Relaxed surfaces of Ti5CuSn3 (P63/mcm)

Miller indices refer to the conventional cell with roughly a = 8.1 Å, c = 5.5 Å. A slab's termination, or an adsorbate's site, needn't be the most stable one. Unless it was free, the lattice is the bulk crystal's, which may come from another functional.

A (11-20) slab (6 Cu, 18 Sn and 30 Ti atoms), relaxed in PBEsol:
54
Lattice="5.4735 0 0 0 14.0487 0 0 0 27.1387" pbc="T T F"
Ti 4.105 0 7.613
Sn 4.105 2.777 7.79
Sn 4.105 11.271 7.79
Ti 1.368 2.098 8.496
Ti 1.368 11.95 8.496
Sn 4.105 7.024 8.552
Cu 0.175 0 9.382
Cu 2.562 0 9.382
Ti 2.789 4.575 9.546
Ti 5.421 4.575 9.546
Ti 2.789 9.474 9.546
Ti 5.421 9.474 9.546
Sn 1.368 7.024 10.185
Ti 4.105 1.818 10.526
Ti 4.105 12.23 10.526
Sn 1.368 2.696 11.126
Sn 1.368 11.353 11.126
Ti 4.105 7.024 11.407
Ti 1.368 0 11.719
Sn 4.105 4.315 12.071
Sn 4.105 9.734 12.071
Ti 1.368 5.245 12.382
Ti 1.368 8.804 12.382
Sn 4.105 0 12.598
Ti 0 2.304 13.569
Ti 2.737 2.304 13.569
Cu 0 7.024 13.569
Cu 2.737 7.024 13.569
Ti 0 11.745 13.569
Ti 2.737 11.745 13.569
Sn 1.368 0 14.541
Ti 4.105 5.245 14.757
Ti 4.105 8.804 14.757
Sn 1.368 4.315 15.068
Sn 1.368 9.734 15.068
Ti 4.105 0 15.42
Ti 1.368 7.024 15.732
Sn 4.105 2.696 16.013
Sn 4.105 11.353 16.013
Ti 1.368 1.818 16.613
Ti 1.368 12.23 16.613
Sn 4.105 7.024 16.953
Ti 0.052 4.575 17.593
Ti 2.684 4.575 17.593
Ti 0.052 9.474 17.593
Ti 2.684 9.474 17.593
Cu 2.911 0 17.757
Cu 5.299 0 17.757
Ti 4.105 2.098 18.643
Sn 1.368 7.024 18.586
Ti 4.105 11.95 18.643
Sn 1.368 2.777 19.349
Sn 1.368 11.271 19.349
Ti 1.368 0 19.525
